Relaxed crystal structures

Cs3SbO3 (P63), relaxed in r2SCAN+rVV10:
{"group": "P6_3", "cell": {"a": 8.255, "c": 6.675}, "sites": [["Cs", "6c", 0.7612, 0.6459, 0.23], ["Sb", "2b", "1/3", "2/3", 0.2717], ["O", "6c", 0.3061, 0.4419, 0.1467]]}

Cs3PSe3 (P213), relaxed in r2SCAN+rVV10:
{"group": "P2_13", "cell": {"a": 10.427}, "sites": [["Cs", "4a", 0.0721, 0.0721, 0.0721], ["Cs", "4a", 0.3151, 0.3151, 0.3151], ["Cs", "4a", 0.8051, 0.8051, 0.8051], ["P", "4a", 0.5241, 0.5241, 0.5241], ["Se", "12b", -0.0186, 0.685, 0.0917]]}
